Relaxed structures: Pmc21 ScAlN2(010) [wurtzite (10-10)] on Amm2 KNbO3(010)

4 cells of ScAlN2(010) on 3 of KNbO3(010), with [100] along [10-1]; the film is strained by +4.6% and −1.1% in the plane and −1.7% along its normal. The learned potential PET-MAD placed the film on the substrate, for up to three pairs of terminations. DFT then relaxed up to 6 Å on each side of the interface, with the rest of the substrate held and the rest of the film rigid, and the same atoms of each slab alone.

The interface (32 Al, 21 K, 64 N, 21 Nb, 63 O and 32 Sc atoms), relaxed in r2SCAN+rVV10:
233
Lattice="3.9654 5.7014 0 -7.9309 5.7014 0 0 0 56" pbc="T T F"
O -1.982 1.568 6.651
O -5.947 7.27 6.651
O -1.982 7.27 6.651
K 0.002 0.03 7.617
K -3.964 5.731 7.617
K 0.002 5.731 7.617
O -3.966 3.104 7.907
O 0 3.104 7.907
O -3.965 8.806 7.907
Nb -1.983 2.7 8.006
Nb -5.948 8.402 8.006
Nb -1.983 8.402 8.006
O -5.948 4.515 9.236
O -1.983 4.515 9.236
O 1.983 4.515 9.236
O -1.983 1.567 9.44
O -5.949 7.269 9.44
O -1.984 7.269 9.44
O -0.001 0.091 10.777
K -3.962 2.858 10.802
K 0.003 2.858 10.802
Nb -5.934 5.601 10.754
Nb -1.968 5.601 10.754
Nb 1.997 5.601 10.754
O -3.967 5.793 10.777
O -0.001 5.793 10.777
K -3.962 8.559 10.802
O -1.983 1.504 12.194
O -5.948 4.355 12.169
O -1.983 4.355 12.169
O 1.983 4.355 12.169
O -5.948 7.205 12.194
O -1.983 7.205 12.194
Nb -1.983 2.756 13.603
O -3.965 2.938 13.603
O 0 2.938 13.603
K -3.965 5.684 13.603
K 0 5.684 13.603
Nb -5.948 8.457 13.603
Nb -1.983 8.457 13.603
O -3.965 8.639 13.603
K -3.965 11.385 13.603
O -1.983 1.504 15.011
O -5.948 4.355 15.036
O -1.983 4.355 15.036
O 1.983 4.355 15.036
O -5.948 7.205 15.011
O -1.983 7.205 15.011
O 0 0.087 16.444
K 0 2.833 16.444
Nb -5.948 5.606 16.444
Nb -1.983 5.606 16.444
Nb 1.983 5.606 16.444
O -3.965 5.788 16.444
O 0 5.788 16.444
K -3.965 8.534 16.444
K 0 8.534 16.444
O -1.983 1.504 17.878
O -5.948 4.355 17.852
O -1.983 4.355 17.852
O 1.983 4.355 17.852
O -5.948 7.205 17.878
O -1.983 7.205 17.878
Nb -1.983 2.756 19.286
O -3.965 2.938 19.286
O 0 2.938 19.286
K -3.965 5.684 19.286
K 0 5.684 19.286
Nb -5.948 8.457 19.286
Nb -1.983 8.457 19.286
O -3.965 8.639 19.286
K -3.965 11.385 19.286
O -2.034 4.325 20.648
O -1.939 1.462 20.695
O 2.007 4.254 20.716
O -5.972 7.145 20.735
O -1.993 7.251 20.7
O -5.916 4.32 20.776
O -0.015 5.754 21.988
K -3.979 8.555 22.015
K -0.041 2.832 22.145
Nb -5.933 5.569 22.135
Nb -1.974 5.562 22.078
Nb 1.938 5.771 22.139
K -3.907 2.816 22.196
O -7.887 5.707 22.227
O -3.974 5.832 22.164
O -1.943 4.38 23.406
O 1.885 6.951 23.511
O 1.783 4.244 23.6
O -5.857 4.295 23.635
O -1.889 7.204 23.621
O -5.842 7.122 23.844
Nb -5.716 8.666 24.841
K 0.02 0.315 24.943
K -3.798 5.364 24.899
Nb -2.144 8.371 25.005
K -0.228 5.359 25.21
O -3.919 9.115 25.188
O -0.616 8.905 26.082
O 1.001 3.086 26.177
O -1.772 3.701 26.169
O -2.542 7.083 26.27
Nb -2.768 2.347 26.607
O 2.176 6.419 26.591
Sc 1.293 3.672 28.25
Sc -0.597 0.717 28.336
Sc -4.999 3.939 28.286
Sc -2.573 6.57 28.296
N -6.781 5.223 28.389
N -2.969 2.54 28.467
N -0.893 5.367 28.484
N -4.961 8.204 28.467
Al -5.535 6.577 29.235
N -0.095 2.522 29.285
Al -1.543 3.753 29.262
N -4.013 5.418 29.285
Al 0.384 6.439 29.323
N -2.052 8.271 29.348
Al -3.66 9.31 29.264
N 1.95 5.389 29.36
N -2.038 3.992 31.039
N -6.015 6.83 31.03
Al 0.387 2.228 31.099
Al -3.571 5.084 31.096
Al 2.381 5.069 31.147
N -0.046 6.857 31.073
Al -1.582 7.948 31.133
N -4.021 9.679 31.067
N -0.9 1.022 32.006
N -4.862 3.886 31.998
N 1.064 3.866 32
Sc -6.63 5.153 32.05
N -2.882 6.72 31.995
Sc -4.655 7.99 32.05
Sc -2.65 2.312 32.06
Sc -0.689 5.16 32.058
Sc -0.685 0.878 34.126
Sc -4.651 3.729 34.126
Sc 1.297 3.729 34.126
Sc -2.668 6.58 34.126
N -2.883 2.447 34.169
N -6.849 5.298 34.169
N -0.901 5.298 34.169
N -4.866 8.149 34.169
Al -1.593 3.669 35.049
Al -5.559 6.519 35.049
Al 0.39 6.519 35.049
Al -3.576 9.37 35.049
N -0.065 2.568 35.149
N -4.03 5.419 35.149
N 1.918 5.419 35.149
N -2.047 8.27 35.149
N -2.047 3.992 36.829
N -6.013 6.843 36.829
N -0.064 6.843 36.829
N -4.03 9.693 36.829
Al 0.39 2.244 36.93
Al -3.576 5.094 36.93
Al 2.372 5.094 36.93
Al -1.593 7.945 36.93
N -0.899 1.019 37.811
N -4.864 3.87 37.811
N 1.084 3.87 37.811
N -2.882 6.721 37.811
Sc -2.67 2.304 37.853
Sc -6.635 5.155 37.853
Sc -0.687 5.155 37.853
Sc -4.653 8.006 37.853
Sc -0.685 0.878 39.939
Sc -4.651 3.729 39.939
Sc 1.297 3.729 39.939
Sc -2.668 6.58 39.939
N -2.883 2.447 39.982
N -6.849 5.298 39.982
N -0.901 5.298 39.982
N -4.866 8.149 39.982
Al -1.593 3.669 40.862
Al -5.559 6.519 40.862
Al 0.39 6.519 40.862
Al -3.576 9.37 40.862
N -0.065 2.568 40.962
N -4.03 5.419 40.962
N 1.918 5.419 40.962
N -2.047 8.27 40.962
N -2.047 3.992 42.642
N -6.013 6.843 42.642
N -0.064 6.843 42.642
N -4.03 9.693 42.642
Al 0.39 2.244 42.743
Al -3.576 5.094 42.743
Al 2.372 5.094 42.743
Al -1.593 7.945 42.743
N -0.899 1.019 43.624
N -4.864 3.87 43.624
N 1.084 3.87 43.624
N -2.882 6.721 43.624
Sc -2.67 2.304 43.666
Sc -6.635 5.155 43.666
Sc -0.687 5.155 43.666
Sc -4.653 8.006 43.666
Sc -0.691 0.877 45.747
Sc -4.656 3.728 45.747
Sc 1.292 3.728 45.747
Sc -2.673 6.578 45.747
N -2.884 2.446 45.79
N -6.85 5.297 45.79
N -0.902 5.297 45.79
N -4.867 8.147 45.79
Al -1.592 3.661 46.637
Al -5.558 6.512 46.637
Al 0.39 6.512 46.637
Al -3.575 9.362 46.637
N -0.068 2.565 46.737
N -4.033 5.415 46.737
N 1.915 5.416 46.737
N -2.05 8.266 46.737
N -2.054 3.992 48.432
N -6.019 6.843 48.432
N -0.071 6.843 48.432
N -4.036 9.694 48.432
Al 0.355 2.262 48.558
Al -3.611 5.112 48.558
Al 2.338 5.112 48.558
Al -1.628 7.963 48.558
N -0.968 1.069 49.337
N -4.934 3.919 49.337
N 1.014 3.919 49.337
N -2.951 6.77 49.337
Sc -2.629 2.271 49.351
Sc -6.594 5.122 49.351
Sc -0.646 5.122 49.351
Sc -4.612 7.973 49.351

The strained slab of Pmc21 ScAlN2(010) [wurtzite (10-10)] alone (32 Al, 64 N and 32 Sc atoms), relaxed in r2SCAN+rVV10:
128
Lattice="3.9654 5.7014 0 -7.9309 5.7014 0 0 0 34.56" pbc="T T F"
Sc -0.646 0.849 6.795
N -2.95 2.498 6.841
Sc -4.612 3.7 6.805
Sc 1.336 3.701 6.805
N -6.913 5.347 6.843
N -0.966 5.347 6.843
Sc -2.629 6.55 6.795
N -4.933 8.2 6.84
Al -1.621 3.684 7.618
Al -5.584 6.539 7.617
Al 0.364 6.538 7.617
Al -3.603 9.386 7.618
N -0.063 2.561 7.734
N -4.024 5.418 7.734
N 1.924 5.418 7.735
N -2.046 8.262 7.734
N -2.039 3.988 9.438
N -6.004 6.839 9.438
N -0.056 6.839 9.438
N -4.022 9.69 9.438
Al 0.4 2.231 9.536
Al -3.563 5.084 9.536
Al 2.385 5.084 9.536
Al -1.582 7.932 9.536
N -0.899 1.023 10.391
Sc -2.664 2.303 10.435
N -4.864 3.873 10.389
N 1.084 3.874 10.389
Sc -6.628 5.153 10.435
Sc -0.68 5.153 10.434
N -2.882 6.725 10.391
Sc -4.646 8.004 10.435
Sc -0.682 0.876 12.515
Sc -4.647 3.727 12.515
Sc 1.301 3.727 12.515
Sc -2.664 6.578 12.515
N -2.88 2.445 12.558
N -6.845 5.296 12.558
N -0.897 5.296 12.558
N -4.863 8.146 12.558
Al -1.59 3.667 13.437
Al -5.555 6.517 13.437
Al 0.393 6.517 13.437
Al -3.572 9.368 13.437
N -0.061 2.566 13.538
N -4.027 5.417 13.538
N 1.922 5.417 13.538
N -2.044 8.268 13.538
N -2.044 3.99 15.218
N -6.009 6.84 15.218
N -0.061 6.84 15.218
N -4.027 9.691 15.218
Al 0.393 2.242 15.319
Al -3.572 5.092 15.319
Al 2.376 5.092 15.319
Al -1.59 7.943 15.319
N -0.895 1.017 16.2
Sc -2.667 2.303 16.242
N -4.861 3.868 16.2
N 1.087 3.868 16.2
Sc -6.632 5.153 16.242
Sc -0.684 5.153 16.242
N -2.878 6.719 16.2
Sc -4.649 8.004 16.242
Sc -0.682 0.876 18.328
Sc -4.647 3.727 18.328
Sc 1.301 3.727 18.328
Sc -2.664 6.578 18.328
N -2.88 2.445 18.37
N -6.845 5.296 18.37
N -0.897 5.296 18.37
N -4.863 8.146 18.37
Al -1.59 3.667 19.25
Al -5.555 6.517 19.25
Al 0.393 6.517 19.25
Al -3.572 9.368 19.25
N -0.061 2.566 19.351
N -4.027 5.417 19.351
N 1.922 5.417 19.351
N -2.044 8.268 19.351
N -2.044 3.99 21.031
N -6.009 6.84 21.031
N -0.061 6.84 21.031
N -4.027 9.691 21.031
Al 0.393 2.242 21.132
Al -3.572 5.092 21.132
Al 2.376 5.092 21.132
Al -1.59 7.943 21.132
N -0.895 1.017 22.013
N -4.861 3.868 22.013
N 1.087 3.868 22.013
N -2.878 6.719 22.013
Sc -2.667 2.303 22.055
Sc -6.632 5.153 22.055
Sc -0.684 5.153 22.055
Sc -4.649 8.004 22.055
Sc -0.687 0.875 24.135
Sc -4.653 3.726 24.135
Sc 1.296 3.726 24.135
Sc -2.67 6.576 24.135
N -2.881 2.444 24.179
N -6.846 5.295 24.179
N -0.898 5.295 24.179
N -4.864 8.145 24.179
Al -1.589 3.659 25.025
Al -5.554 6.51 25.025
Al 0.394 6.51 25.025
Al -3.572 9.36 25.025
N -0.064 2.563 25.126
N -4.03 5.413 25.126
N 1.919 5.414 25.126
N -2.047 8.264 25.126
N -2.05 3.99 26.821
N -6.016 6.841 26.821
N -0.068 6.841 26.821
N -4.033 9.692 26.821
Al 0.358 2.26 26.946
Al -3.607 5.11 26.946
Al 2.341 5.11 26.946
Al -1.624 7.961 26.946
N -0.965 1.067 27.726
Sc -2.625 2.269 27.739
N -4.93 3.917 27.726
N 1.018 3.917 27.726
Sc -6.591 5.12 27.739
Sc -0.643 5.12 27.739
N -2.948 6.768 27.726
Sc -4.608 7.971 27.739
